Relaxed point defects in VHg4InSi2Rb8Te16 (P-42m)

Each is one defect in a periodic cell, named by the atoms that it adds and removes. Nearby atoms may have rearranged, and its site needn't be the most stable one. Unless it was free, the lattice is the bulk crystal's, which may come from another functional.

One interstitial Cu atom (CuHg8In2Rb16Si4Te32V2, net moment 1 μB), relaxed in r2SCAN+rVV10 with the lattice free:
65
Lattice="-8.7185 -8.7509 0.0328 -8.7399 8.7721 0.0115 -26.1508 0.0488 -14.5546" pbc="T T T"
Hg -30.576 -4.445 -14.507
V -34.862 0.031 -14.484
Rb -30.554 -0.014 -14.479
Rb -34.799 4.355 -14.512
Hg -30.473 4.411 -14.498
V -34.89 8.674 -14.522
Te -33.394 -7.346 -13.095
Te -27.575 -1.513 -13.009
Te -36.295 -1.456 -12.94
Te -33.403 1.469 -12.918
Te -29.052 -5.778 -12.502
Te -31.874 -2.941 -12.467
Te -29.066 2.977 -12.48
Te -31.892 5.811 -12.464
Hg -26.104 0.028 -10.967
Si -30.449 -4.369 -10.897
Rb -26.095 -4.442 -10.88
Hg -34.869 0.008 -10.882
Rb -30.522 0.038 -10.878
Rb -21.69 0.009 -10.919
Si -30.463 4.402 -10.875
Rb -26.107 4.422 -10.921
Te -23.154 2.965 -9.352
Te -23.144 -5.765 -9.296
Te -29.041 -2.929 -9.323
Te -20.3 -2.93 -9.341
Te -27.628 1.558 -9.154
Te -24.591 -1.491 -9.134
Te -18.875 1.476 -8.989
Te -24.572 7.212 -9.004
Hg -22.195 4.859 -7.472
Rb -26.113 -4.304 -7.269
Hg -21.73 -4.313 -7.287
In -26.119 0.038 -7.3
Rb -17.458 -4.374 -7.248
Rb -21.739 0 -7.248
In -17.282 -0.005 -7.199
Rb -30.466 0.132 -7.246
Te -24.619 1.563 -5.475
Te -18.963 7.31 -5.521
Te -15.835 1.689 -5.45
Te -20.37 3.012 -5.255
Te -20.336 -5.729 -5.199
Te -23.126 -2.859 -5.246
Te -18.841 -1.465 -5.241
Te -14.426 -3.001 -5.091
Hg -18.309 1.289 -4.222
Si -12.979 4.515 -3.696
Rb -17.41 -4.518 -3.552
Rb -21.927 0.03 -3.578
Rb -12.985 0.043 -3.611
Hg -8.711 0.058 -3.613
Rb -17.354 4.704 -3.649
Si -12.976 -4.444 -3.543
Cu -18.434 -0.981 -2.669
Te -14.411 3.086 -2.118
Te -14.424 -5.819 -1.974
Te -11.612 -2.982 -1.984
Te -11.599 5.876 -1.977
Te -16.127 -1.472 -1.57
Te -7.268 -1.429 -1.529
Te -10.162 1.432 -1.502
Te -10.225 -7.436 -1.385
Rb -8.686 -4.4 0.001
Rb -13.064 -0.105 0.007
